Relaxed structures from a DFT study of these cases:
- an O vacancy with added F near the interface of amorphous HfO2 on amorphous SiO2
- an O vacancy near the interface of amorphous HfO2 on amorphous SiO2

They can include metastable forms and reference structures, such as a clean host or a free molecule. Learned potentials proposed many of the starting structures, and made any amorphous part.

A periodic cell (FHf40O150Si35, net moment 1 μB), relaxed in r2SCAN:
226
Lattice="11 0 0 0 11 0 0 0 24.3671" pbc="T T T"
Si 7.907 2.335 0.216
O 6.909 3.626 0.19
Hf 7.932 7.325 0.187
Hf 3.219 10.817 0.176
O 1.108 3.284 0.604
O 0.645 8.769 0.551
Hf 4.225 7.666 0.84
O 6.955 1.21 0.961
O 9.242 2.775 1.062
Hf 10.514 4.656 1.13
O 6.145 8.052 1.246
O 1.563 0.299 1.252
O 8.929 8.667 1.444
Hf 10.754 10.433 1.408
O 8.653 5.795 1.477
Hf 7.195 10.069 1.518
O 3.917 0.923 1.834
O 3.337 9.3 1.856
O 8.946 0.127 2.037
Hf 2.158 2.122 2.081
O 0.59 5.884 2.276
O 4.116 3.408 2.514
O 3.41 6.744 2.454
Hf 5.594 1.972 2.684
O 0.113 1.399 2.915
O 5.752 10.806 2.931
O 7.327 3.012 2.986
O 0.153 9.146 3.009
Hf 9.195 1.894 3.122
O 9.778 4.126 3.218
Hf 7.858 4.965 3.224
Hf 1.593 7.648 3.217
O 1.474 3.467 3.429
O 7.49 9.181 3.367
Hf 9.286 8.314 3.459
Hf 3.664 10.467 3.481
O 5.949 5.531 3.62
Hf 3.983 5.129 3.651
O 2.497 1.024 3.915
Hf 0.351 4.997 4.33
O 8.3 6.684 4.32
O 8.137 0.629 4.399
O 10.883 7.114 4.422
O 2.717 8.774 4.462
O 5.341 1.711 4.63
O 2.162 5.999 4.571
Hf 6.604 10.177 4.879
Hf 1.099 1.999 5.024
O 9.978 2.355 5.183
O 4.611 10.226 5.223
O 3.873 3.921 5.305
O 7.612 4.446 5.442
O 9.278 9.107 5.364
O 6.115 8.229 5.469
O 4.458 6.332 5.554
O 0.27 0.19 5.726
Hf 6.53 6.275 5.689
O 1.265 3.907 5.829
O 10.156 5.309 6.037
Hf 9.184 0.352 6.1
Hf 4.097 8.414 6.132
Hf 4.452 2.252 6.341
Hf 9.846 7.319 6.264
O 2.43 1.686 6.622
Hf 9.048 3.646 6.584
Hf 2.756 5.191 6.567
O 7.272 10.684 6.723
O 8.033 6.822 7.055
O 0.496 8.071 7.119
O 8.378 1.855 7.177
Hf 0.808 10.112 7.287
O 2.76 9.757 7.359
O 4.877 0.618 7.54
O 3.196 7.045 7.474
O 5.925 2.94 7.592
O 9.783 10.36 7.805
O 3.436 3.741 7.934
O 5.074 8.819 7.889
O 0.009 3.085 8.021
O 1.267 5.546 7.999
O 5.842 5.818 8.073
Hf 6.756 1.037 8.243
Hf 1.842 2.301 8.509
O 8.796 4.289 8.501
O 0.888 0.524 8.725
Hf 1.695 7.447 8.783
Hf 7.806 6.097 8.961
Hf 4.013 10.39 8.953
O 9.835 6.581 9.133
Hf 5.119 4.07 9.243
Hf 10.84 4.684 9.213
Hf 4.908 7.425 9.311
O 3.337 1.331 9.52
O 0.449 9 9.552
O 6.084 10.521 9.6
O 8.437 1.186 9.671
O 3.186 8.537 9.665
O 6.944 7.684 9.765
Hf 10.088 10.896 9.763
O 3.811 5.843 9.938
O 5.978 2.269 10.055
O 6.875 4.697 10.204
O 1.415 3.602 10.27
O 1.08 6.309 10.463
Hf 7.988 2.985 10.586
O 9.08 9.331 10.651
Hf 10.423 7.729 10.822
O 9.857 3.78 10.896
O 4.01 3.701 11.032
Hf 7.06 9.413 10.971
O 10.839 0.981 11.188
O 5.124 8.383 11.263
O 3.901 10.637 11.287
Hf 4.217 1.72 11.402
Hf 2.629 5.14 11.475
O 8.94 6.631 11.704
Hf 0.304 2.713 11.884
Si 4.186 9.336 12.204
O 7.367 10.908 12.197
O 2.405 1.978 12.367
O 7.881 2.471 12.444
O 0.363 7.859 12.522
O 5.463 1.598 12.91
O 1.038 4.466 12.944
O 7.239 8.173 12.862
O 2.916 8.717 12.986
Si 7.028 1.223 13.065
O 3.523 5.952 13.066
Si 8.364 6.997 13.147
O 5.231 9.737 13.418
O 1.695 10.836 13.718
Si 1.824 1.418 13.812
O 0.363 2.082 13.804
O 7.696 5.765 13.939
Si 0.025 7.606 14.07
Si 6.24 8.681 14.101
O 9.41 7.72 14.154
Si 2.167 9.418 14.263
O 9.711 4.234 14.44
Si 0.315 4.622 14.437
Si 4.386 6.082 14.429
O 5.449 7.334 14.467
O 7.466 0.962 14.604
O 5.106 4.633 14.629
O 0.463 6.203 14.696
O 0.871 8.699 14.886
O 2.861 1.809 14.959
Si 8.392 4.897 15.128
O 7.24 9.383 15.158
O 3.226 9.536 15.459
Si 7.836 10.833 15.681
O 7.285 3.896 15.784
O 0.936 3.954 15.762
O 3.6 6.358 15.844
Si 5.655 3.87 15.959
O 5.097 2.357 16.139
O 9.414 10.971 16.097
O 8.883 5.907 16.307
Si 3.572 1.879 16.404
O 0.368 1.619 16.931
Si 3.52 9.897 16.989
O 7.102 0.065 17.093
Si 1.111 3.074 17.098
O 3.423 0.486 17.189
O 5.005 4.641 17.24
O 2.709 2.912 17.296
Si 4.291 6.098 17.301
O 5.045 9.512 17.252
Si 10.06 0.763 17.378
O 5.561 7.033 17.659
Si 9.144 5.864 17.894
O 9.004 1.818 18
O 2.596 9.059 18.005
Si 6.283 10.101 18.068
O 9.495 4.329 18.272
O 3.181 6.457 18.428
O 10.338 6.822 18.37
O 0.734 3.821 18.515
O 7.122 8.822 18.623
O 10.368 10.724 18.585
O 7.839 6.273 18.731
F 7.152 3.395 18.758
Si 6.615 7.292 18.844
Si 8.694 3.088 18.905
Si 2.711 7.871 19.104
O 5.836 0.025 19.311
Si 10.731 7.364 19.847
O 1.294 7.703 19.802
Si 9.806 10.319 20.056
O 9.899 8.715 20.197
O 6.003 7.052 20.324
O 3.764 8.34 20.264
O 8.288 10.835 20.281
O 9.031 2.883 20.481
Si 6.775 0.312 20.584
O 6.717 1.865 20.99
O 10.421 6.261 21.009
O 10.694 0.034 21.199
Si 4.713 7.432 21.22
Si 7.899 2.755 21.64
O 3.844 6.143 21.657
O 6.13 10.514 21.805
O 7.379 4.228 22.032
O 0.77 1.935 22.636
Si 10.528 6.599 22.605
O 0.859 7.583 22.612
O 5.265 8.214 22.558
Si 0.231 0.395 22.666
O 2.35 4.147 22.759
Si 3.641 5.136 22.923
O 1.542 10.351 22.931
O 8.346 2.027 23.034
O 4.923 4.148 22.957
O 9.215 7.373 23.087
Si 6.023 9.571 23.065
Si 6.436 4.565 23.313
Si 1.803 2.825 23.515
Si 1.427 8.755 23.533
O 10.682 5.359 23.659
O 6.586 6.084 23.748
O 3.024 8.722 23.827
O 7.43 9.323 23.82
O 10.28 0.071 23.902
O 2.973 1.82 24.028
O 3.613 6.027 24.256
O 5.167 10.267 24.265

A periodic cell (FHf40O150Si35, net moment 1 μB), relaxed in r2SCAN:
226
Lattice="11 0 0 0 11 0 0 0 24.3671" pbc="T T T"
O 6.971 3.684 0.034
Hf 8.024 7.355 0.14
Si 7.936 2.372 0.158
Hf 3.291 10.759 0.202
O 1.171 3.238 0.552
O 0.767 8.732 0.577
O 6.971 1.26 0.914
Hf 4.317 7.605 0.885
O 9.256 2.805 1.046
Hf 10.569 4.608 1.122
O 6.233 8.007 1.223
O 1.627 0.252 1.257
O 9.012 8.712 1.406
Hf 10.791 10.412 1.399
O 8.704 5.819 1.474
Hf 7.232 10.079 1.475
O 3.962 0.893 1.853
O 3.422 9.271 1.869
O 8.964 0.148 1.975
Hf 2.196 2.083 2.062
O 0.645 5.846 2.263
O 4.147 3.381 2.513
O 3.443 6.704 2.461
Hf 5.631 1.955 2.679
O 0.13 1.36 2.866
O 5.814 10.792 2.919
O 7.354 3.015 2.963
O 0.186 9.131 3.008
Hf 9.22 1.882 3.094
O 9.808 4.108 3.209
Hf 7.9 4.966 3.201
Hf 1.624 7.627 3.203
O 7.53 9.146 3.313
O 1.49 3.423 3.411
Hf 9.322 8.28 3.417
Hf 3.711 10.447 3.489
O 5.986 5.508 3.624
Hf 4.021 5.091 3.661
O 2.52 0.991 3.911
Hf 0.391 4.966 4.316
O 8.345 6.658 4.326
O 8.177 0.599 4.37
O 10.92 7.085 4.392
O 2.75 8.744 4.457
O 5.359 1.681 4.622
O 2.198 5.965 4.571
Hf 6.661 10.118 4.851
Hf 1.132 1.966 5.017
O 10.014 2.32 5.164
O 4.67 10.178 5.213
O 3.898 3.879 5.308
O 9.294 9.082 5.322
O 7.651 4.415 5.444
O 6.157 8.178 5.448
O 4.494 6.287 5.564
O 0.304 0.152 5.71
Hf 6.564 6.226 5.699
O 1.292 3.87 5.819
O 10.193 5.281 6.018
Hf 9.219 0.322 6.075
Hf 4.133 8.366 6.122
Hf 9.863 7.288 6.221
Hf 4.477 2.204 6.338
O 2.454 1.645 6.621
Hf 9.093 3.612 6.572
Hf 2.778 5.149 6.571
O 7.312 10.642 6.698
O 8.076 6.79 7.06
O 0.498 8.03 7.118
O 8.408 1.819 7.158
O 2.794 9.711 7.348
Hf 0.84 10.069 7.267
O 4.915 0.561 7.528
O 3.197 7.01 7.458
O 5.955 2.886 7.584
O 9.817 10.328 7.788
O 3.462 3.693 7.934
O 5.105 8.75 7.882
O 0.048 3.037 8.024
O 1.287 5.501 8.006
O 5.879 5.769 8.062
Hf 6.795 0.98 8.228
Hf 1.872 2.25 8.518
O 8.837 4.242 8.492
O 0.927 0.466 8.719
Hf 1.711 7.4 8.785
Hf 4.048 10.334 8.938
Hf 7.835 6.039 8.956
Hf 5.161 4.016 9.226
Hf 10.876 4.63 9.233
O 9.851 6.511 9.19
Hf 4.936 7.376 9.328
O 3.376 1.265 9.503
O 0.466 8.95 9.559
O 6.119 10.447 9.588
O 8.472 1.132 9.654
O 3.217 8.486 9.664
O 6.96 7.609 9.793
Hf 10.126 10.84 9.751
O 3.86 5.785 9.924
O 6.018 2.205 10.045
O 6.917 4.631 10.195
O 1.441 3.548 10.287
O 1.124 6.258 10.474
Hf 8.033 2.919 10.586
O 9.103 9.293 10.66
Hf 10.438 7.677 10.838
O 9.889 3.735 10.915
O 4.052 3.637 10.999
Hf 7.08 9.347 10.98
O 10.858 0.959 11.168
O 5.142 8.337 11.313
O 3.93 10.585 11.297
Hf 4.269 1.66 11.373
Hf 2.689 5.071 11.475
O 8.943 6.649 11.769
Hf 0.333 2.66 11.925
Si 4.204 9.306 12.246
O 7.327 10.864 12.174
O 2.445 1.916 12.313
O 7.922 2.39 12.443
O 0.391 7.8 12.522
O 5.475 1.593 12.922
O 1.213 4.395 13.001
O 3.664 5.827 13.046
O 7.256 8.17 12.964
Si 7.029 1.172 13.064
O 2.926 8.713 13.056
Si 8.395 7.001 13.225
O 5.219 9.715 13.483
Si 1.989 1.515 13.844
O 0.448 1.955 13.809
O 7.75 5.759 14.018
O 9.863 4.268 14.147
Si 0.077 7.617 14.08
O 2.193 10.957 14.075
O 9.465 7.69 14.231
Si 6.207 8.642 14.172
Si 0.434 4.644 14.447
Si 2.274 9.401 14.394
Si 4.402 6.022 14.469
O 5.401 7.311 14.528
O 7.429 0.84 14.594
O 0.592 6.229 14.714
O 2.942 2.343 14.846
O 5.242 4.687 14.836
O 0.826 8.835 14.81
Si 8.544 4.712 14.981
O 7.507 3.505 15.303
O 7.128 9.311 15.315
O 3.404 6.244 15.739
O 3.184 9.195 15.707
Si 7.679 10.795 15.774
Si 6.019 3.778 15.905
O 0.76 3.915 15.86
Si 3.544 2.121 16.331
O 5.106 2.519 16.311
O 9.036 5.444 16.345
O 9.228 10.888 16.259
O 3.375 0.592 16.735
O 0.356 1.401 16.849
O 6.814 0.172 17.081
Si 0.948 2.915 17.125
Si 3.321 10.047 17.07
F 6.37 4.532 17.248
Si 3.837 6.319 17.302
O 2.551 2.884 17.364
Si 10.032 0.646 17.452
O 5.277 7.028 17.504
O 4.733 9.644 17.673
O 4.055 4.815 17.939
Si 8.952 5.733 17.936
O 2.705 7.095 18.122
O 9.167 1.825 18.181
O 2.249 9.658 18.218
Si 6.097 10.268 18.196
O 7.677 6.564 18.36
O 0.227 3.406 18.5
O 10.238 6.584 18.453
Si 6.374 7.4 18.644
O 6.911 8.933 18.584
O 10.347 10.58 18.633
O 8.808 4.351 18.739
Si 9.723 3.085 19.051
Si 2.398 8.316 19.129
O 5.846 0.205 19.475
O 1.021 7.985 19.841
Si 10.562 7.316 19.862
O 5.754 7.074 20.103
Si 9.773 10.195 20.106
O 9.604 8.588 20.194
O 3.548 8.5 20.269
O 8.314 10.824 20.36
Si 6.894 0.517 20.651
O 9.608 2.816 20.658
O 7.088 2.105 20.775
O 10.466 6.213 21.056
Si 4.598 7.583 21.112
O 10.779 10.826 21.217
Si 8.277 2.835 21.596
O 3.779 6.321 21.706
O 7.762 4.319 21.971
O 6.257 10.954 22.016
O 5.349 8.476 22.266
Si 0.356 0.312 22.64
O 0.934 1.849 22.574
O 5.149 4.279 22.608
Si 10.638 6.569 22.636
O 1.014 7.481 22.649
O 2.539 4.105 22.769
Si 3.804 5.159 22.854
O 1.667 10.271 22.943
O 8.465 2.029 23.012
Si 6.098 9.713 23.007
Si 6.641 4.641 23.112
O 9.402 7.442 23.136
Si 1.926 2.78 23.486
O 6.755 6.166 23.552
Si 1.549 8.676 23.558
O 10.734 5.304 23.658
O 3.151 8.627 23.845
O 7.481 9.332 23.765
O 10.4 0.048 23.886
O 3.071 1.774 24.049
O 3.891 5.923 24.27
O 5.249 10.239 24.306

A periodic cell (FHf40O150Si35, net moment 1 μB), relaxed in r2SCAN:
226
Lattice="11 0 0 0 11 0 0 0 24.3671" pbc="T T T"
O 7.037 3.691 0.079
Si 7.995 2.375 0.2
Hf 8.052 7.352 0.163
Hf 3.328 10.767 0.217
O 1.221 3.267 0.565
O 0.817 8.738 0.587
O 7.018 1.261 0.931
Hf 4.345 7.607 0.896
O 9.31 2.804 1.092
Hf 10.606 4.612 1.154
O 6.259 8.006 1.231
O 1.654 0.276 1.265
O 9.048 8.717 1.41
Hf 10.83 10.415 1.398
O 8.732 5.828 1.498
Hf 7.266 10.084 1.483
O 3.997 0.898 1.864
O 3.452 9.284 1.872
O 9.008 0.148 1.984
Hf 2.243 2.107 2.07
O 0.665 5.867 2.281
O 4.167 3.383 2.518
O 3.456 6.708 2.466
Hf 5.66 1.959 2.696
O 0.163 1.38 2.904
O 5.84 10.796 2.93
O 7.381 3.018 2.979
O 0.209 9.142 3.012
Hf 9.243 1.883 3.114
O 9.827 4.122 3.235
Hf 7.914 4.973 3.223
Hf 1.639 7.636 3.208
O 7.545 9.134 3.306
O 1.516 3.455 3.408
Hf 9.343 8.285 3.416
Hf 3.733 10.458 3.497
O 5.992 5.506 3.636
Hf 4.022 5.094 3.671
O 2.551 1.009 3.917
Hf 0.399 4.987 4.332
O 8.361 6.668 4.34
O 8.179 0.593 4.366
O 10.93 7.102 4.402
O 2.762 8.759 4.458
O 5.363 1.696 4.629
O 2.205 5.981 4.582
Hf 6.678 10.098 4.852
Hf 1.129 1.969 4.996
O 10.009 2.315 5.17
O 4.689 10.181 5.22
O 3.89 3.886 5.314
O 9.284 9.096 5.315
O 7.661 4.424 5.448
O 6.156 8.17 5.448
O 4.489 6.289 5.572
O 0.298 0.154 5.692
Hf 6.554 6.22 5.711
O 1.286 3.874 5.821
O 10.194 5.297 6.033
Hf 9.212 0.33 6.077
Hf 4.13 8.369 6.125
Hf 9.844 7.3 6.218
Hf 4.461 2.206 6.338
O 2.437 1.642 6.612
Hf 9.103 3.61 6.58
Hf 2.767 5.157 6.581
O 7.305 10.643 6.7
O 8.065 6.803 7.065
O 0.477 8.034 7.127
O 8.388 1.826 7.151
Hf 0.833 10.075 7.247
O 2.785 9.718 7.344
O 3.162 7.025 7.444
O 4.897 0.563 7.528
O 5.932 2.891 7.584
O 9.806 10.309 7.768
O 3.437 3.69 7.93
O 5.092 8.746 7.888
O 0.007 3.049 7.997
O 1.27 5.503 8.028
O 5.85 5.774 8.051
Hf 6.778 0.979 8.223
Hf 1.837 2.251 8.495
O 8.803 4.245 8.487
O 0.892 0.471 8.696
Hf 1.686 7.41 8.792
Hf 7.805 6.042 8.949
Hf 4.034 10.34 8.939
Hf 5.125 4.011 9.227
Hf 10.833 4.631 9.228
O 9.805 6.5 9.247
Hf 4.915 7.371 9.329
O 3.337 1.276 9.491
O 8.444 1.127 9.645
O 0.44 8.945 9.576
O 6.105 10.45 9.585
O 3.198 8.486 9.661
Hf 10.095 10.813 9.735
O 6.948 7.604 9.806
O 3.809 5.785 9.906
O 5.977 2.207 10.04
O 6.878 4.638 10.188
O 1.397 3.538 10.264
O 1.084 6.273 10.496
Hf 7.984 2.921 10.569
O 9.071 9.273 10.652
O 9.849 3.712 10.891
Hf 10.424 7.681 10.887
O 4.002 3.64 10.999
Hf 7.063 9.361 10.99
O 10.835 0.908 11.153
O 5.134 8.329 11.287
O 3.899 10.582 11.251
Hf 4.202 1.667 11.377
Hf 2.606 5.068 11.436
Hf 0.282 2.627 11.889
O 8.989 6.646 11.897
Si 4.189 9.305 12.197
O 7.349 10.898 12.161
O 2.378 1.889 12.326
O 7.853 2.447 12.434
O 0.369 7.923 12.57
O 5.431 1.567 12.898
Si 6.998 1.197 13.043
O 1.051 4.362 12.967
O 3.499 5.925 12.977
O 7.278 8.226 12.977
O 2.936 8.699 13.016
Si 8.411 7.072 13.321
O 5.222 9.751 13.403
Si 1.861 1.443 13.833
O 0.335 1.933 13.776
O 1.99 10.872 14.004
Si 0.073 7.632 14.12
Si 6.176 8.684 14.144
O 7.723 5.882 14.162
O 9.663 4.178 14.251
O 9.469 7.817 14.306
Si 0.26 4.583 14.415
Si 4.329 6.06 14.351
O 5.376 7.32 14.4
Si 2.319 9.362 14.376
O 7.434 0.928 14.578
O 5.068 4.63 14.586
O 0.444 6.166 14.646
O 2.808 2.193 14.883
O 0.982 8.672 14.945
Si 8.414 4.771 15.126
O 7.053 9.395 15.305
O 3.406 9.317 15.569
O 7.226 3.826 15.714
O 3.462 6.34 15.713
O 0.709 3.909 15.817
Si 7.66 10.868 15.753
Si 5.61 3.928 15.956
O 4.967 2.464 16.255
O 9.21 10.927 16.257
Si 3.415 2.028 16.37
O 9.146 5.451 16.401
O 0.314 1.458 16.849
O 3.113 0.543 16.899
Si 3.364 9.971 17.045
O 6.832 0.294 17.066
Si 0.913 2.969 17.11
O 5.006 4.837 17.175
Si 4.191 6.244 17.169
O 2.515 2.95 17.358
O 5.345 7.353 17.425
Si 10.013 0.683 17.454
O 4.77 9.839 17.746
Si 8.981 5.78 17.958
O 2.352 9.14 17.991
O 9.158 1.848 18.232
O 7.674 6.612 18.215
Si 6.169 10.396 18.212
O 3.089 6.546 18.317
O 0.193 3.48 18.483
O 10.261 6.584 18.497
F 6.843 3.814 18.628
Si 6.454 7.541 18.588
O 7.018 9.062 18.569
O 10.381 10.614 18.618
O 8.815 4.413 18.826
Si 2.607 7.929 19.049
Si 9.729 3.103 19.087
O 5.967 0.295 19.516
O 1.238 7.642 19.795
Si 10.698 7.253 19.9
O 5.91 7.117 20.056
Si 9.889 10.219 20.117
O 3.672 8.404 20.19
O 9.869 8.608 20.229
O 8.411 10.778 20.434
Si 7.008 0.521 20.709
O 9.683 2.855 20.694
O 7.2 2.099 20.863
O 10.489 6.176 21.099
Si 4.733 7.554 21.081
O 10.896 10.897 21.193
Si 8.37 2.857 21.66
O 3.934 6.28 21.68
O 7.841 4.336 22.027
O 6.323 10.954 22.046
O 5.419 8.474 22.25
Si 0.424 0.336 22.649
O 0.99 1.874 22.6
O 1.031 7.507 22.646
O 5.215 4.235 22.656
Si 10.665 6.575 22.667
O 2.602 4.117 22.769
Si 3.884 5.149 22.858
Si 6.144 9.707 23.019
O 1.728 10.287 22.96
O 8.571 2.052 23.069
Si 6.699 4.636 23.152
O 9.422 7.443 23.151
Si 1.984 2.805 23.505
O 6.779 6.166 23.574
Si 1.593 8.685 23.564
O 10.776 5.322 23.698
O 3.194 8.624 23.845
O 7.52 9.331 23.789
O 10.449 0.037 23.872
O 3.119 1.795 24.078
O 3.935 5.932 24.264
O 5.28 10.234 24.308

A periodic cell (FHf40O150Si35, charge +1), relaxed in r2SCAN:
226
Lattice="11 0 0 0 11 0 0 0 24.3671" pbc="T T T"
O 6.974 3.674 0.061
Hf 8.012 7.359 0.124
Si 7.946 2.368 0.174
Hf 3.261 10.736 0.227
O 0.757 8.672 0.514
O 1.155 3.26 0.588
O 6.993 1.249 0.941
Hf 4.316 7.596 0.886
O 9.262 2.811 1.067
Hf 10.545 4.63 1.116
O 6.227 8.018 1.229
O 1.564 0.236 1.281
Hf 10.759 10.306 1.292
O 9.024 8.717 1.393
O 8.694 5.829 1.474
Hf 7.237 10.086 1.48
O 3.937 0.874 1.879
O 3.385 9.26 1.879
O 9.018 0.148 1.978
Hf 2.181 2.067 2.07
O 0.628 5.849 2.286
O 4.128 3.376 2.522
O 3.436 6.7 2.467
Hf 5.623 1.956 2.681
O 0.176 1.503 2.936
O 5.809 10.792 2.925
O 7.352 3.012 2.979
O 0.196 9.117 2.975
Hf 9.215 1.892 3.097
O 9.799 4.122 3.223
Hf 7.884 4.975 3.2
Hf 1.64 7.638 3.215
O 7.539 9.149 3.304
Hf 9.328 8.284 3.417
O 1.517 3.442 3.5
Hf 3.706 10.444 3.502
O 5.971 5.508 3.633
Hf 4.009 5.092 3.661
O 2.509 0.976 3.929
Hf 0.356 5.008 4.311
O 8.348 6.662 4.317
O 8.174 0.599 4.364
O 10.924 7.112 4.411
O 2.754 8.751 4.477
O 5.341 1.704 4.619
O 2.189 5.97 4.583
Hf 6.665 10.114 4.849
Hf 1.101 1.932 5.022
O 9.996 2.318 5.181
O 4.676 10.195 5.227
O 3.861 3.891 5.316
O 9.277 9.088 5.32
O 7.643 4.431 5.444
O 6.153 8.184 5.449
O 4.484 6.298 5.576
O 0.285 0.132 5.704
Hf 6.558 6.23 5.713
O 1.285 3.885 5.826
O 10.194 5.291 6.02
Hf 9.201 0.329 6.084
Hf 4.138 8.388 6.138
Hf 9.861 7.314 6.231
Hf 4.46 2.214 6.337
O 2.439 1.655 6.621
Hf 9.079 3.619 6.576
Hf 2.806 5.199 6.591
O 7.296 10.659 6.698
O 8.077 6.8 7.056
O 0.498 8.047 7.123
O 8.399 1.831 7.168
Hf 0.827 10.086 7.291
O 2.78 9.727 7.371
O 4.901 0.578 7.533
O 3.216 7.035 7.484
O 5.938 2.901 7.578
O 9.796 10.323 7.787
O 0.061 3.116 7.896
O 3.453 3.714 7.93
O 5.105 8.776 7.894
O 1.288 5.533 7.99
O 5.875 5.787 8.049
Hf 6.781 1.001 8.24
Hf 1.873 2.269 8.521
O 8.84 4.263 8.488
O 0.867 0.528 8.708
Hf 1.708 7.431 8.797
Hf 7.828 6.065 8.958
Hf 4.052 10.34 8.958
Hf 5.146 4.031 9.235
Hf 10.859 4.67 9.221
O 9.846 6.535 9.197
Hf 4.935 7.384 9.332
O 3.361 1.283 9.483
O 0.468 8.976 9.557
O 6.118 10.475 9.591
O 8.458 1.159 9.655
O 3.216 8.495 9.676
O 6.969 7.638 9.782
Hf 10.091 10.859 9.759
O 3.849 5.796 9.931
O 5.999 2.229 10.037
O 1.405 3.548 10.247
O 6.901 4.658 10.188
O 1.105 6.264 10.464
Hf 8.004 2.945 10.594
O 9.098 9.302 10.666
O 9.875 3.741 10.877
Hf 10.439 7.701 10.863
O 4.015 3.64 10.987
Hf 7.082 9.379 11
O 10.841 0.947 11.175
O 5.154 8.348 11.28
O 3.91 10.592 11.257
Hf 4.226 1.672 11.39
Hf 2.656 5.074 11.476
O 8.965 6.667 11.798
Hf 0.301 2.662 11.916
Si 4.203 9.311 12.203
O 7.351 10.928 12.15
O 2.402 1.926 12.317
O 7.885 2.457 12.452
O 0.405 7.825 12.541
O 5.451 1.597 12.9
O 7.287 8.232 12.946
O 1.119 4.394 12.983
O 3.626 5.828 13.024
O 2.949 8.687 13.008
Si 7.014 1.216 13.065
Si 8.409 7.052 13.248
O 5.238 9.757 13.406
Si 1.914 1.469 13.835
O 0.385 1.955 13.791
O 7.733 5.838 14.048
O 2.063 10.895 13.96
Si 0.084 7.611 14.101
Si 6.205 8.69 14.137
O 9.739 4.218 14.194
O 9.476 7.769 14.239
Si 0.321 4.604 14.443
Si 4.386 6.07 14.431
O 5.409 7.34 14.421
Si 2.308 9.373 14.353
O 7.429 0.895 14.586
O 0.5 6.184 14.701
O 2.872 2.215 14.875
O 5.177 4.724 14.879
O 0.928 8.736 14.875
Si 8.419 4.724 15.023
O 7.094 9.366 15.296
O 7.257 3.665 15.396
O 3.345 9.29 15.581
O 3.402 6.444 15.69
O 0.72 3.9 15.846
Si 7.668 10.843 15.763
Si 5.742 3.907 16.236
O 9.217 10.916 16.244
O 5.029 2.436 16.304
Si 3.479 2.041 16.367
O 9.002 5.412 16.376
O 0.333 1.417 16.833
O 3.207 0.546 16.875
Si 3.348 9.975 17.04
O 6.823 0.217 17.081
Si 0.93 2.923 17.123
O 4.516 4.723 17.238
Si 4.016 6.263 17.186
Si 10.021 0.661 17.444
O 2.528 2.903 17.361
O 5.366 7.135 17.436
F 6.638 4.058 17.589
O 4.763 9.687 17.693
Si 8.953 5.709 17.96
O 2.286 9.29 18.043
O 9.174 1.827 18.22
Si 6.135 10.302 18.199
O 2.951 6.708 18.303
O 7.678 6.543 18.374
O 10.24 6.579 18.425
O 0.241 3.401 18.517
Si 6.422 7.449 18.633
O 6.975 8.973 18.575
O 10.357 10.573 18.6
O 8.862 4.37 18.836
Si 9.751 3.077 19.091
Si 2.498 8.062 19.085
O 5.897 0.212 19.496
Si 10.604 7.263 19.842
O 1.117 7.77 19.799
O 5.79 7.094 20.08
Si 9.828 10.193 20.086
O 3.574 8.455 20.249
O 9.726 8.585 20.195
O 8.365 10.793 20.402
Si 6.949 0.51 20.668
O 9.658 2.799 20.702
O 7.142 2.097 20.79
O 10.429 6.178 21.049
Si 4.636 7.572 21.105
O 10.863 10.85 21.159
Si 8.317 2.828 21.62
O 3.834 6.303 21.715
O 7.791 4.308 22.004
O 6.287 10.966 22.032
O 5.366 8.479 22.264
Si 0.386 0.314 22.604
O 0.951 1.853 22.602
O 5.164 4.247 22.627
Si 10.627 6.567 22.613
O 1.011 7.475 22.586
O 2.554 4.102 22.799
Si 3.83 5.145 22.865
O 1.694 10.27 22.945
O 8.488 2.022 23.041
Si 6.091 9.726 23.01
Si 6.653 4.622 23.126
O 9.399 7.446 23.133
Si 1.92 2.794 23.523
Si 1.564 8.65 23.506
O 6.754 6.151 23.561
O 10.736 5.319 23.66
O 10.392 0.005 23.812
O 3.154 8.604 23.842
O 7.468 9.344 23.788
O 3.037 1.784 24.14
O 3.913 5.911 24.283
O 5.219 10.252 24.298
